Relaxed point defects in STe4Mg5 (I-4)

Each is one defect in a periodic cell, named by the atoms that it adds and removes. Nearby atoms may have rearranged, and its site needn't be the most stable one. Unless it was free, the lattice is the bulk crystal's, which may come from another functional.

One S vacancy (Mg25S4Te20, charge -2), relaxed in r2SCAN+rVV10:
49
Lattice="0 9.9166 0 -9.9166 0 0 -4.9583 4.9583 15.6827" pbc="T T T"
Te -7.874 4.006 0.034
Te -2.041 5.906 0.034
Mg -8.801 1.453 0.972
Mg -1.172 8.448 1.04
Mg -4.962 9.921 1.575
Mg -3.145 4.001 1.725
Mg -6.795 5.929 1.719
Te -10.822 2.809 2.951
Te -9.037 7.112 2.953
Te -6.999 1.02 3.197
S -4.971 4.962 3.156
Te -2.968 8.903 3.243
Mg -5.878 3.128 4.544
Mg -9.927 4.957 4.486
Mg -4.069 6.778 4.567
Mg -8.137 8.985 4.792
Mg -1.793 10.86 4.807
Te -7.931 3.977 6.244
Te -3.931 2.065 6.258
Te -1.997 5.939 6.251
Te -6.012 7.856 6.263
S -9.918 9.918 6.278
Mg -10.842 8.098 7.683
Mg -8.977 11.728 7.683
Mg -4.959 9.914 7.809
Mg -3.116 4.07 8.006
Mg -6.803 5.841 8
S -4.957 4.962 9.402
Te -8.89 7.037 9.389
Te -12.861 8.928 9.446
Te -10.922 12.807 9.385
Te -6.962 10.906 9.457
Mg -9.885 4.955 10.937
Mg -4.104 6.792 10.886
Mg -5.801 13.045 10.884
Mg -8.02 8.952 11.234
Mg -11.786 10.878 11.217
Te -11.91 5.976 12.463
S -9.909 9.917 12.516
Te -7.88 13.859 12.499
Te -5.995 7.722 12.719
Te -13.818 12.105 12.701
Mg -10.894 8.118 13.939
Mg -8.936 11.716 13.946
Mg -4.951 9.921 14.123
Mg -13.01 14.341 14.643
Mg -6.798 5.499 14.711
Te -9.026 7.04 15.662
Te -10.811 12.802 15.657

One Te vacancy (Mg25S5Te19, charge +2), relaxed in r2SCAN+rVV10:
49
Lattice="0 9.9166 0 -9.9166 0 0 -4.9583 4.9583 15.6827" pbc="T T T"
Te -4.023 2.057 0.031
Te -2.058 5.907 -0.001
Mg -0.98 8.027 1.381
Mg -4.969 9.856 1.537
Mg -9.266 1.397 1.766
Mg -3.16 4.051 1.752
Mg -6.572 6.339 2.183
Te -6.968 1.023 3.124
Te -2.925 8.914 3.137
Te -1.032 2.969 3.155
S -4.9 4.98 3.218
Te -8.99 7.028 3.154
Mg -5.856 3.149 4.596
Mg -3.946 6.793 4.651
Mg -9.884 4.959 4.791
Mg -8.089 9.039 4.915
Mg -1.847 10.825 4.903
Te -5.965 7.866 6.237
Te -3.951 2.043 6.257
Te -7.85 3.946 6.305
S -9.919 9.936 6.275
Te -11.908 5.954 6.351
Mg -10.8 8.109 7.691
Mg -9.011 11.75 7.685
Mg -4.953 9.913 7.806
Mg -3.145 4.037 8.008
Mg -6.788 5.877 8.005
S -4.957 4.979 9.393
Te -8.924 6.981 9.416
Te -12.839 8.913 9.394
Te -6.951 10.973 9.389
Te -10.929 12.827 9.384
Mg -4.044 6.8 10.748
Mg -5.855 13.098 10.792
Mg -9.94 4.919 10.96
Mg -8.032 9.041 10.993
Mg -11.714 10.794 11.062
Te -5.997 7.797 12.512
S -9.844 9.939 12.458
Te -13.794 12.007 12.496
Te -12.012 5.963 12.58
Te -7.881 13.867 12.568
Mg -10.352 7.864 13.532
Mg -5.383 10.133 13.665
Mg -9.009 11.737 13.927
Mg -6.853 5.85 14.311
Mg -13.071 13.97 14.316
Te -10.96 12.748 15.652
S -5.023 14.818 15.68

One Te vacancy (Mg25S5Te19, charge -2), relaxed in r2SCAN+rVV10:
49
Lattice="0 9.9166 0 -9.9166 0 0 -4.9583 4.9583 15.6827" pbc="T T T"
Te -5.937 7.976 0.001
Mg -9.158 2.193 0.929
Mg -6.598 5.453 1.15
Mg -0.866 8.022 1.375
Mg -4.953 9.997 1.577
Mg -3.155 4.048 1.696
Te -7.134 1.158 2.948
Te -8.748 6.868 2.932
Te -1.021 2.924 3.139
S -4.975 4.943 3.12
Te -2.896 8.895 3.142
Mg -5.906 3.129 4.484
Mg -4.104 6.774 4.492
Mg -9.894 4.993 4.616
Mg -8.099 9.018 4.639
Mg -1.815 10.835 4.838
Te -3.979 2.029 6.247
Te -2.049 5.971 6.241
Te -6.03 7.875 6.231
S -9.876 9.909 6.223
Te -7.889 3.966 6.297
Mg -10.805 8.091 7.643
Mg -9.035 11.757 7.693
Mg -4.992 9.898 7.834
Mg -3.126 4.045 7.99
Mg -6.778 5.849 8.055
Te -8.934 6.997 9.416
Te -12.823 8.915 9.385
Te -7.014 10.938 9.431
S -4.93 4.913 9.46
Te -10.941 12.882 9.471
Mg -4.019 6.778 10.87
Mg -5.791 12.969 10.954
Mg -9.976 5.051 11.143
Mg -8.13 9.025 11.181
Mg -11.786 10.831 11.207
Te -5.973 7.895 12.464
S -9.941 9.94 12.555
Te -7.867 13.863 12.573
Te -11.969 6.172 12.744
Te -13.896 11.743 12.754
Mg -9.036 11.725 14.01
Mg -6.721 5.9 14.268
Mg -13.044 13.961 14.262
Mg -11.016 8.591 14.51
Mg -4.722 9.331 14.664
Te -8.874 6.985 15.637
Te -6.974 10.883 15.665
S -4.966 14.813 15.665

One Mg vacancy (Mg24S5Te20, charge -2), relaxed in r2SCAN+rVV10:
49
Lattice="0 9.9166 0 -9.9166 0 0 -4.9583 4.9583 15.6827" pbc="T T T"
Te -3.943 2.056 0.011
Te -7.864 3.943 0.028
Te -2.05 5.966 0.03
Te -5.972 7.857 0.011
S -9.916 9.914 0.001
Mg -9.093 1.844 1.485
Mg -0.817 8.065 1.486
Mg -4.953 9.913 1.603
Mg -6.857 5.889 1.85
Mg -3.054 4.02 1.85
Te -6.996 1.01 3.147
Te -2.914 8.9 3.15
Te -10.836 3.018 3.197
S -4.956 4.956 3.158
Te -8.988 6.894 3.2
Mg -5.932 3.173 4.618
Mg -3.982 6.739 4.62
Mg -8.134 8.937 4.78
Mg -1.774 10.893 4.777
Te -3.94 2.042 6.247
Te -7.972 4.033 6.195
Te -11.86 5.885 6.198
S -9.913 9.918 6.243
Te -5.969 7.877 6.253
Mg -10.85 8.016 7.55
Mg -8.979 11.822 7.551
Mg -4.955 9.919 7.799
Mg -3.11 4.139 7.914
Mg -6.804 5.782 7.917
S -4.956 4.96 9.401
Te -8.908 7.01 9.374
Te -12.813 8.904 9.39
Te -7.014 10.934 9.392
Te -10.924 12.828 9.372
Mg -4.059 6.794 10.784
Mg -5.855 13.043 10.785
Mg -9.916 4.96 10.924
Mg -8.094 9.008 11.103
Mg -11.734 10.829 11.103
Te -11.956 5.964 12.544
Te -5.967 7.878 12.539
S -9.915 9.916 12.538
Te -13.864 11.953 12.538
Te -7.878 13.867 12.544
Mg -10.825 8.096 13.975
Mg -9.006 11.735 13.976
Mg -4.957 9.915 14.162
Mg -6.79 5.857 14.3
Mg -13.041 13.973 14.3

One Mg vacancy (Mg24S5Te20, charge -1, atomic moments summing to 0.5 μB), relaxed in r2SCAN+rVV10:
49
Lattice="0 9.9166 0 -9.9166 0 0 -4.9583 4.9583 15.6827" pbc="T T T"
Te -3.936 2.045 0.015
Te -7.859 3.939 0.016
Te -2.053 5.976 0.017
Te -5.974 7.872 0.014
S -9.915 9.917 0.033
Mg -9.071 1.866 1.474
Mg -0.838 8.049 1.473
Mg -4.955 9.916 1.601
Mg -3.09 4.044 1.794
Mg -6.821 5.873 1.794
S -4.956 4.958 3.148
Te -10.868 3.088 3.205
Te -8.961 6.828 3.206
Te -2.882 8.943 3.162
Te -7.029 10.887 3.162
Mg -5.963 3.178 4.568
Mg -3.951 6.738 4.568
Mg -8.118 8.898 4.829
Mg -1.794 10.932 4.829
Te -3.991 2.068 6.242
Te -8.007 4.082 6.198
Te -11.825 5.837 6.204
Te -5.921 7.847 6.245
S -9.915 9.917 6.237
Mg -10.808 8.019 7.58
Mg -9.018 11.817 7.576
Mg -4.957 9.918 7.797
Mg -6.788 5.807 7.95
Mg -3.127 4.103 7.954
S -4.957 4.958 9.406
Te -8.894 7.007 9.382
Te -12.818 8.888 9.367
Te -7.015 10.948 9.366
Te -10.934 12.825 9.382
Mg -4.061 6.792 10.797
Mg -5.855 13.04 10.796
Mg -9.916 4.959 10.94
Mg -8.087 9.023 11.107
Mg -11.74 10.809 11.108
Te -11.956 5.967 12.545
Te -5.97 7.878 12.539
S -9.914 9.914 12.537
Te -13.862 11.953 12.538
Te -7.876 13.866 12.545
Mg -10.809 8.086 13.965
Mg -9.019 11.743 13.963
Mg -4.956 9.915 14.145
Mg -6.782 5.85 14.296
Mg -13.048 13.982 14.295

One interstitial Te atom (Mg25S5Te21, charge -2), loosely relaxed in r2SCAN+rVV10:
51
Lattice="0 9.9166 0 -9.9166 0 0 -4.9583 4.9583 15.6827" pbc="T T T"
S -9.878 0.055 0.03
Mg -8.956 1.861 1.443
Mg -0.826 8.094 1.373
Mg -5.004 9.904 1.54
Mg -3.121 4.023 1.624
Mg -6.768 5.87 1.739
Te -1.014 2.993 3.042
S -4.913 4.879 3.029
Te -2.895 8.905 2.962
Te -8.862 7.033 3.14
Te -6.992 10.914 3.184
Mg -3.709 6.612 4.341
Mg -5.913 3.198 4.565
Mg -9.812 4.927 4.707
Mg -2.132 10.952 4.684
Mg -8.09 9.02 5.054
Te -5.558 7.672 5.896
S -10.26 10.117 5.946
Te -4.093 2.093 6.305
Te -11.775 5.953 6.294
Te -7.866 3.961 6.357
Mg -10.667 8.204 7.635
Mg -8.958 11.581 7.657
Mg -5.258 9.912 7.835
Te -7.957 8.946 7.855
Mg -3.156 4.126 7.994
Mg -6.92 6.144 7.981
Te -2.963 8.96 9.27
Te -10.972 12.728 9.347
S -4.95 5.179 9.357
Te -9.172 6.549 9.8
Te -6.811 11.439 9.779
Mg -3.997 6.918 10.761
Mg -8.117 9.038 10.803
Mg -5.705 3.555 11.033
Mg -11.791 10.763 11.066
Mg -10.036 4.552 11.276
Te -6.005 7.923 12.447
S -9.9 9.898 12.437
Te -12.063 5.936 12.618
Te -13.775 12.012 12.603
Te -7.819 13.872 12.825
Mg -10.8 8.084 13.838
Mg -8.948 11.623 13.923
Mg -4.93 9.908 14.029
Mg -6.733 5.983 14.318
Mg -13.02 13.968 14.372
Te -8.954 7 15.627
Te -12.796 8.918 15.645
Te -6.927 10.893 15.673
Te -10.868 12.781 15.65

One interstitial Te atom (Mg25S5Te21, charge -1, atomic moments summing to 0.6 μB), relaxed in r2SCAN+rVV10:
51
Lattice="0 9.9166 0 -9.9166 0 0 -4.9583 4.9583 15.6827" pbc="T T T"
S -9.82 0.038 0.028
Te -4.007 2.062 0.032
Te -7.906 3.936 0.019
Mg -0.822 8.071 1.355
Mg -8.913 1.803 1.477
Mg -4.98 9.83 1.497
Mg -3.106 4.079 1.619
Mg -6.784 5.912 1.674
Te -0.974 2.974 3.033
S -4.957 4.883 2.994
Te -2.892 8.87 3.012
Te -8.838 7.083 3.163
Te -6.96 10.815 3.198
Mg -3.826 6.605 4.312
Mg -5.904 3.127 4.46
Mg -9.802 4.954 4.655
Mg -1.896 10.857 4.668
Mg -8.007 9.062 5.183
Te -5.759 7.498 5.98
Te -3.951 2.083 6.115
S -10.161 9.903 6.141
Te -11.874 5.9 6.214
Te -7.88 3.848 6.292
Mg -4.667 9.675 7.396
Mg -10.777 8.035 7.638
Mg -9.193 11.692 7.667
Mg -3.29 4.11 7.903
Mg -6.856 5.859 7.97
Te -7.234 9.801 8.154
Te -12.813 8.869 9.34
Te -11.209 12.807 9.303
S -5.009 5.034 9.399
Te -9.042 6.739 9.443
Te -7.821 11.731 10.546
Mg -4.04 6.818 10.79
Mg -9.883 4.646 11.011
Mg -8.187 8.966 10.981
Mg -11.772 10.766 11.097
Mg -5.789 13.389 11.122
Te -5.968 7.974 12.448
Te -11.967 5.891 12.496
S -10.048 9.754 12.535
Te -13.813 11.978 12.554
Te -7.838 4.313 12.897
Mg -8.876 11.695 13.611
Mg -10.9 7.991 13.958
Mg -4.94 9.941 14.076
Mg -12.982 13.966 14.294
Mg -6.645 6.169 14.465
Te -10.824 12.752 15.538
Te -6.997 10.957 15.593

One interstitial Mg atom (Mg26S5Te20, charge +1, atomic moments summing to 0.3 μB), loosely relaxed in r2SCAN+rVV10:
51
Lattice="0 9.9166 0 -9.9166 0 0 -4.9583 4.9583 15.6827" pbc="T T T"
S -0.029 0.044 0.016
Te -5.914 7.862 0.021
Te -7.845 3.922 0.073
Te -2.079 5.995 0.054
Mg -0.899 8.107 1.43
Mg -9.025 1.829 1.464
Mg -4.932 9.945 1.55
Mg -3.142 4.065 1.767
Mg -6.772 5.871 1.761
Te -6.984 1.001 3.13
Te -1.018 2.917 3.136
Te -8.896 7.017 3.125
Te -2.935 8.893 3.124
S -4.967 4.959 3.161
Mg -5.878 3.123 4.537
Mg -4.068 6.795 4.551
Mg -9.907 4.963 4.679
Mg -1.85 10.785 4.819
Mg -8.054 9.021 4.861
Te -3.936 2.054 6.213
Te -2.052 5.934 6.247
S -9.951 9.868 6.221
Te -7.893 3.922 6.276
Te -5.932 7.929 6.295
Mg -10.704 7.975 7.597
Mg -9.217 11.766 7.583
Mg -4.926 10.024 7.844
Mg -6.773 5.86 7.943
Mg -3.163 4.038 7.974
S -4.984 4.934 9.365
Te -8.88 6.932 9.401
Te -12.732 8.741 9.422
Te -7.249 10.887 9.367
Te -10.976 12.873 9.404
Mg -5.817 12.988 10.705
Mg -3.969 6.609 10.81
Mg -4.904 10.071 10.837
Mg -9.912 4.938 11.007
Mg -8.277 8.978 11.119
Mg -11.693 10.85 11.104
Te -5.919 8.005 12.45
Te -7.783 13.867 12.507
Te -11.946 5.923 12.635
S -9.96 9.938 12.595
Te -13.838 11.97 12.673
Mg -8.989 11.783 13.944
Mg -10.83 8.092 13.988
Mg -6.784 5.854 14.264
Mg -4.942 9.948 14.328
Mg -13.004 14.016 14.449
Te -8.86 7.033 15.648

S in place of one Mg atom (Mg24S6Te20, charge -2), loosely relaxed in r2SCAN+rVV10:
50
Lattice="0 9.9166 0 -9.9166 0 0 -4.9583 4.9583 15.6827" pbc="T T T"
Te -5.921 8.01 0.033
Mg -9.124 2.15 1.493
Mg -0.796 8.338 1.521
Mg -4.914 10.077 1.646
Mg -2.831 4.224 1.812
Mg -6.769 6 1.841
S -10.475 3.894 2.683
Te -1.609 1.673 3.017
Te -7.065 1.098 3.131
S -4.892 4.918 3.14
Te -8.962 7.012 3.149
Te -3.077 8.687 3.246
Mg -5.917 3.162 4.59
Mg -4.056 6.583 4.757
Mg -8.15 9 4.786
Mg -2.005 10.415 5.362
Te -7.984 4.025 6.166
Te -11.818 5.805 6.212
Te -6.013 7.875 6.286
Te -4.045 2.032 6.403
S -9.849 9.797 6.457
Mg -8.949 11.832 7.602
Mg -10.773 7.847 7.685
Mg -6.816 5.751 7.923
Mg -5.029 9.874 7.91
Mg -3.095 4.14 7.988
S -4.945 5.011 9.419
Te -12.783 8.905 9.383
Te -10.89 12.856 9.394
Te -8.819 6.998 9.472
Te -7.02 10.982 9.472
Mg -4.059 6.842 10.82
Mg -5.825 13.104 10.822
Mg -9.899 4.973 10.977
Mg -11.724 10.855 11.099
Mg -8.066 9.06 11.17
Te -11.922 6.046 12.535
S -9.889 10.016 12.534
Te -13.798 12.055 12.531
Te -7.831 4.054 12.559
Te -5.907 8.003 12.58
Mg -10.776 8.181 13.94
Mg -9.015 11.865 13.963
Mg -4.92 10.072 14.198
Mg -6.756 5.972 14.309
Mg -12.996 14.079 14.307
S -14.793 5.139 15.643
Te -8.87 7.18 15.665
Te -12.722 9.065 15.659
Te -6.973 11.184 15.661

S in place of one Mg atom (Mg24S6Te20, charge -4), loosely relaxed in r2SCAN+rVV10:
50
Lattice="0 9.9166 0 -9.9166 0 0 -4.9583 4.9583 15.6827" pbc="T T T"
Te -7.863 4.033 0.024
Te -5.847 7.857 0.023
Te -1.987 6.026 0.189
Mg -8.534 1.502 1.038
Mg -0.823 8.517 1.591
Mg -4.764 9.81 1.752
Te -1.123 1.471 1.926
Mg -3.081 3.865 1.883
Mg -6.942 6.029 1.889
S -5.13 4.936 3.049
Te -6.857 1.027 3.181
Te -9.062 7.058 3.222
Te -3.013 8.636 3.482
S -1.951 4.001 3.958
Mg -3.277 5.987 4.392
Mg -1.87 1.607 4.642
Mg -5.942 3.262 4.63
Mg -8.153 9.053 4.851
Te -8.037 4.133 6.179
S -9.995 10.204 6.172
Te -5.988 7.956 6.251
Te -4.054 2.126 6.424
Te -11.933 6.13 6.822
Mg -8.97 11.939 7.579
Mg -10.847 8.405 7.659
Mg -5.065 9.928 7.848
Mg -6.817 5.919 7.864
Mg -3.181 4.137 8.143
Te -8.857 7.172 9.391
S -5.085 5.025 9.497
Te -12.876 9.076 9.495
Te -7.067 11.019 9.486
Te -10.865 12.891 9.475
Mg -4.093 6.876 10.777
Mg -9.764 5.066 10.921
Mg -5.922 13.122 10.908
Mg -8.015 9.04 11.214
Mg -11.65 10.873 11.158
Te -11.889 6.058 12.385
Te -3.947 11.863 12.458
S -9.85 9.98 12.592
Te -7.842 4.073 12.71
Te -5.949 7.872 12.676
Mg -10.9 8.179 13.93
Mg -12.657 13.813 13.955
Mg -8.856 11.74 14.071
Mg -5.005 9.976 14.246
Mg -6.615 5.942 14.719
S -14.44 14.606 15.243
Te -9.134 6.986 15.615

S in place of one Mg atom (Mg24S6Te20, charge -1, atomic moments summing to 0.6 μB), loosely relaxed in r2SCAN+rVV10:
50
Lattice="0 9.9166 0 -9.9166 0 0 -4.9583 4.9583 15.6827" pbc="T T T"
S -9.871 0.149 0.032
Te -3.904 2.177 0.029
Te -5.951 7.974 0.048
Mg -0.842 8.213 1.443
Mg -9.102 2.096 1.504
Mg -4.981 10.053 1.631
Mg -2.893 4.231 1.793
Mg -6.73 5.901 1.778
S -10.407 4.086 2.591
Te -8.96 6.911 3.12
Te -7.107 1.03 3.188
Te -1.548 1.959 3.176
S -4.88 4.943 3.151
Te -2.981 8.852 3.219
Mg -5.924 3.168 4.592
Mg -4.018 6.665 4.71
Mg -8.161 8.93 4.878
Mg -2.023 10.404 5.442
Te -7.993 4.052 6.142
Te -11.793 5.845 6.166
Te -5.98 7.876 6.279
Te -4.055 2.062 6.398
S -9.85 9.802 6.471
Mg -8.946 11.861 7.606
Mg -10.77 7.854 7.731
Mg -6.799 5.751 7.929
Mg -5.038 9.899 7.917
Mg -3.077 4.18 7.971
S -4.932 5.011 9.41
Te -12.801 8.913 9.382
Te -10.9 12.865 9.376
Te -8.804 6.994 9.474
Te -7.023 10.999 9.466
Mg -4.062 6.841 10.825
Mg -5.812 13.108 10.824
Mg -9.9 4.969 10.973
Mg -11.727 10.858 11.093
Mg -8.057 9.065 11.166
Te -11.928 6.025 12.545
S -9.899 9.995 12.526
Te -13.802 12.045 12.545
Te -7.835 4.04 12.559
Te -5.921 7.972 12.59
Mg -10.746 8.142 13.924
Mg -9.054 11.861 13.924
Mg -4.908 10.034 14.169
Mg -6.766 5.94 14.312
Mg -13.026 14.076 14.318
Te -12.719 8.989 15.642
Te -7.011 11.131 15.611

S in place of one Mg atom (Mg24S6Te20, charge -3, atomic moments summing to 0.6 μB), loosely relaxed in r2SCAN+rVV10:
50
Lattice="0 9.9166 0 -9.9166 0 0 -4.9583 4.9583 15.6827" pbc="T T T"
Te -5.896 7.869 0.027
Te -2.017 6.027 0.172
Mg -8.534 1.618 1.113
Mg -0.803 8.357 1.587
Mg -4.8 9.833 1.708
Mg -3.076 3.956 1.914
Mg -6.923 6.011 1.888
Te -1.083 1.859 2.074
S -5.104 4.917 3.074
Te -6.854 1.013 3.198
Te -9.03 7.009 3.253
Te -2.933 8.742 3.384
S -1.808 4.074 4.026
Mg -3.399 6.153 4.363
Mg -5.945 3.236 4.656
Mg -1.773 1.578 4.76
Mg -8.106 9.014 4.854
Te -8.034 4.104 6.177
Te -5.899 7.879 6.192
S -9.949 10.159 6.192
Te -4.02 2.105 6.397
Te -11.854 6.024 6.659
Mg -10.818 8.322 7.623
Mg -8.957 11.921 7.606
Mg -5.03 9.883 7.808
Mg -6.816 5.896 7.856
Mg -3.179 4.129 8.114
Te -8.872 7.127 9.388
Te -12.855 8.986 9.447
Te -7.028 10.986 9.446
S -5.062 5.022 9.469
Te -10.887 12.873 9.463
Mg -4.106 6.851 10.809
Mg -9.815 5.038 10.948
Mg -5.923 13.111 10.868
Mg -11.691 10.845 11.132
Mg -8.041 9.046 11.174
Te -11.938 6.009 12.455
Te -3.974 11.873 12.466
S -9.868 9.977 12.564
Te -7.846 4.057 12.684
Te -5.972 7.891 12.654
Mg -10.877 8.159 13.905
Mg -8.908 11.749 14.049
Mg -12.823 13.824 14.07
Mg -5.016 9.967 14.242
Mg -6.702 5.969 14.621
S -14.596 14.68 15.423
Te -9.111 7.009 15.641
Te -12.792 9.02 15.675

Mg in place of one S atom (Mg26S4Te20, charge +2), relaxed in r2SCAN+rVV10:
50
Lattice="0 9.9166 0 -9.9166 0 0 -4.9583 4.9583 15.6827" pbc="T T T"
Te -3.971 2.024 0.035
Te -5.888 7.787 0.024
Mg -8.903 1.799 1.322
Mg -0.826 8.014 1.337
Mg -1.874 0.938 1.491
Mg -5.067 9.849 1.625
Mg -3.134 4.155 1.751
Mg -6.799 5.808 1.754
Te -10.878 2.954 3.139
S -4.968 4.95 3.145
Te -8.883 7.022 3.104
Te -2.885 8.905 3.176
Te -7.04 10.913 3.164
Mg -5.869 3.123 4.549
Mg -4.123 6.716 4.62
Mg -9.863 5.071 4.792
Mg -8.103 9.005 4.905
Mg -1.806 10.858 4.992
Te -3.96 2.057 6.253
Te -7.864 3.944 6.273
Te -2.051 5.991 6.271
Te -5.97 7.895 6.264
S -9.902 9.92 6.3
Mg -10.818 8.102 7.701
Mg -8.998 11.751 7.703
Mg -4.941 9.926 7.849
Mg -3.119 4.057 7.997
Mg -6.778 5.864 7.991
S -4.949 4.961 9.38
Te -8.893 7.007 9.378
Te -12.825 8.912 9.42
Te -6.985 10.925 9.409
Te -10.92 12.845 9.394
Mg -4.064 6.786 10.759
Mg -5.865 13.061 10.756
Mg -9.894 4.974 10.929
Mg -8.075 9.011 11.093
Mg -11.72 10.823 11.1
Te -11.943 6.007 12.521
Te -5.952 7.865 12.512
S -9.889 9.921 12.516
Te -3.986 11.91 12.493
Te -7.871 13.844 12.527
Mg -10.833 8.138 13.866
Mg -8.956 11.714 13.906
Mg -12.677 13.776 13.996
Mg -6.769 5.837 14.141
Mg -4.93 9.867 14.092
Te -12.789 8.89 15.662
Te -6.964 10.902 15.657

Mg in place of one S atom (Mg26S4Te20, charge +4), relaxed in r2SCAN+rVV10:
50
Lattice="0 9.9166 0 -9.9166 0 0 -4.9583 4.9583 15.6827" pbc="T T T"
Te -7.932 3.926 0.064
Mg -9.088 1.84 1.378
Mg -6.657 6.017 1.478
Mg -4.977 9.906 1.501
Mg -3.213 3.985 1.709
Mg -1.206 7.349 1.864
Te -7.1 0.984 3.077
Te -10.895 2.924 3.137
S -5.183 4.793 3.087
Te -3.02 8.862 3.136
Mg -7.926 3.931 3.219
Te -8.807 6.776 3.187
Mg -4.239 6.699 4.491
Mg -5.572 2.884 4.692
Mg -1.783 10.696 4.842
Mg -8.097 8.949 4.917
Mg -10.089 4.96 5.051
Te -7.828 3.795 6.14
Te -6.008 7.827 6.213
S -9.933 9.805 6.211
Te -2.268 5.977 6.277
Te -3.784 11.796 6.341
Mg -9.086 11.619 7.634
Mg -10.862 8.032 7.652
Mg -4.979 9.797 7.849
Mg -6.796 5.812 7.925
Mg -3.148 3.996 8.026
S -5.015 4.882 9.323
Te -8.907 6.938 9.277
Te -7.047 10.865 9.292
Te -10.948 12.755 9.338
Te -12.853 8.805 9.354
Mg -5.895 12.958 10.649
Mg -4.126 6.715 10.673
Mg -9.941 4.916 10.798
Mg -8.14 8.988 10.999
Mg -11.757 10.689 11.012
Te -11.955 6.054 12.4
Te -5.963 7.89 12.416
Te -4.05 11.75 12.375
Te -7.931 13.706 12.374
S -9.957 9.833 12.476
Mg -12.579 13.664 13.56
Mg -7.459 6.067 13.655
Mg -9.046 11.653 13.802
Mg -10.86 8.084 13.915
Mg -5.03 9.85 14.093
Te -10.876 12.913 15.514
Te -7.128 10.772 15.608
Te -8.991 6.988 15.674

Mg in place of one S atom (Mg26S4Te20, charge -2), relaxed in r2SCAN+rVV10:
50
Lattice="0 9.9166 0 -9.9166 0 0 -4.9583 4.9583 15.6827" pbc="T T T"
Te -4.534 2.18 -0.001
Te -5.883 7.921 0.052
Mg -0.724 0.259 0.787
Mg -8.086 1.738 0.844
Mg -10.01 7.366 0.918
Mg -4.783 9.872 1.639
Mg -3.096 3.832 1.686
Mg -6.584 5.902 1.786
Te -10.739 2.727 2.917
Te -2.592 8.806 2.99
S -4.802 4.915 3.188
Te -6.803 10.908 3.307
Te -8.715 6.774 3.364
Mg -3.901 6.833 4.464
Mg -5.752 3.142 4.618
Mg -9.887 4.695 4.695
Mg -1.74 10.774 4.744
Mg -8.033 8.99 4.871
Te -1.981 5.9 6.247
Te -5.858 7.855 6.247
Te -3.814 1.999 6.26
S -9.881 9.897 6.268
Te -7.812 3.875 6.352
Mg -10.852 8.082 7.628
Mg -9.015 11.708 7.709
Mg -4.931 9.922 7.833
Mg -3.148 4.062 7.988
Mg -6.804 5.896 7.982
Te -8.958 7.021 9.349
S -4.986 4.97 9.367
Te -12.834 8.901 9.43
Te -6.977 10.945 9.414
Te -10.948 12.86 9.371
Mg -4.117 6.777 10.832
Mg -5.904 13.112 10.856
Mg -10.067 5.037 10.986
Mg -8.201 9.068 11.082
Mg -11.893 10.94 11.14
Te -6.123 7.882 12.424
Te -8.004 4.008 12.472
S -10.023 10.007 12.461
Te -12.112 5.952 12.606
Te -3.998 12.141 12.604
Mg -11.169 8.287 13.828
Mg -5.163 9.981 13.924
Mg -9.069 11.795 13.929
Mg -7.202 6.049 14.345
Mg -13.297 14.155 14.919
Te -12.994 9.342 15.634
Te -7.172 10.734 15.636

Mg in place of one S atom (Mg26S4Te20, charge -4, atomic moments summing to 0.5 μB), loosely relaxed in r2SCAN+rVV10:
50
Lattice="0 9.9166 0 -9.9166 0 0 -4.9583 4.9583 15.6827" pbc="T T T"
Te -7.937 3.853 0.094
Te -1.95 6.052 0.103
Te -4.228 2.229 0.272
Mg -8.721 1.062 0.707
Mg -0.364 8.476 0.786
Mg -1.745 1.091 0.922
Mg -5.145 9.878 1.632
Mg -6.829 5.83 1.717
Mg -3.21 4.269 1.837
Te -8.943 7.038 3.081
Te -2.909 8.94 3.072
Te -7.107 1.083 3.237
Te -1.099 2.988 3.151
S -5.042 5.07 3.288
Mg -5.875 3.137 4.585
Mg -9.942 5.03 4.641
Mg -4.134 6.97 4.571
Mg -8.171 9.027 4.827
Mg -1.878 10.836 4.813
Te -2.082 6.015 6.24
Te -3.982 1.993 6.305
Te -7.935 3.995 6.281
Te -6.037 7.981 6.321
S -9.979 9.929 6.29
Mg -10.912 8.114 7.709
Mg -8.968 11.729 7.684
Mg -3.171 4.077 7.945
Mg -6.742 5.871 7.98
Mg -4.969 9.927 8.022
S -4.952 4.949 9.346
Te -8.873 7.071 9.313
Te -10.981 12.772 9.314
Te -12.924 8.671 9.517
Te -6.955 11.136 9.502
Mg -9.856 4.932 10.805
Mg -8.04 9.112 11.085
Mg -11.717 10.651 11.052
Mg -5.63 13.381 11.281
Mg -4.253 6.326 11.352
Te -11.676 5.964 12.511
S -9.888 9.895 12.515
Te -8.061 13.834 12.541
Te -6.162 7.936 12.621
Te -13.672 11.742 12.553
Mg -5.814 5.274 13.896
Mg -10.881 8.157 13.968
Mg -8.902 11.658 13.973
Mg -4.974 9.853 14.18
Mg -13.045 13.992 14.24
Te -10.81 12.703 15.674

Mg in place of one S atom (Mg26S4Te20, charge +3, atomic moments summing to 0.2 μB), loosely relaxed in r2SCAN+rVV10:
50
Lattice="0 9.9166 0 -9.9166 0 0 -4.9583 4.9583 15.6827" pbc="T T T"
Te -7.945 3.829 0.077
Mg -9.216 1.47 1.117
Mg -6.673 5.956 1.482
Mg -4.959 9.916 1.523
Mg -1.031 7.736 1.582
Mg -3.174 4.035 1.71
Mg -8.097 3.741 3.042
Te -7.128 10.872 3.043
Te -0.972 2.841 3.053
S -5.143 4.793 3.075
Te -8.853 6.763 3.115
Te -2.979 8.847 3.123
Mg -4.213 6.693 4.47
Mg -5.644 2.881 4.633
Mg -1.788 10.701 4.838
Mg -10.174 4.946 4.897
Mg -8.118 8.908 4.866
Te -7.895 3.822 6.062
Te -6.008 7.828 6.201
S -9.923 9.809 6.216
Te -2.257 5.977 6.293
Te -3.824 11.821 6.309
Mg -9.057 11.643 7.62
Mg -10.86 8.044 7.668
Mg -4.979 9.808 7.84
Mg -6.815 5.789 7.894
Mg -3.147 3.988 8.03
S -5.023 4.886 9.325
Te -8.916 6.919 9.296
Te -7.038 10.873 9.325
Te -12.851 8.845 9.39
Te -10.92 12.776 9.351
Mg -4.122 6.722 10.693
Mg -5.889 12.971 10.706
Mg -9.939 4.923 10.889
Mg -8.143 8.962 11.023
Mg -11.76 10.756 11.066
Te -5.965 7.886 12.441
Te -11.989 6.013 12.452
S -9.95 9.847 12.488
Te -4.019 11.839 12.467
Te -7.889 13.78 12.452
Mg -9.014 11.67 13.812
Mg -7.143 5.982 13.943
Mg -10.842 8.067 13.911
Mg -12.826 13.819 13.909
Mg -5.004 9.853 14.107
Te -10.859 12.889 15.545
Te -7.076 10.844 15.629
Te -8.962 7.01 15.68
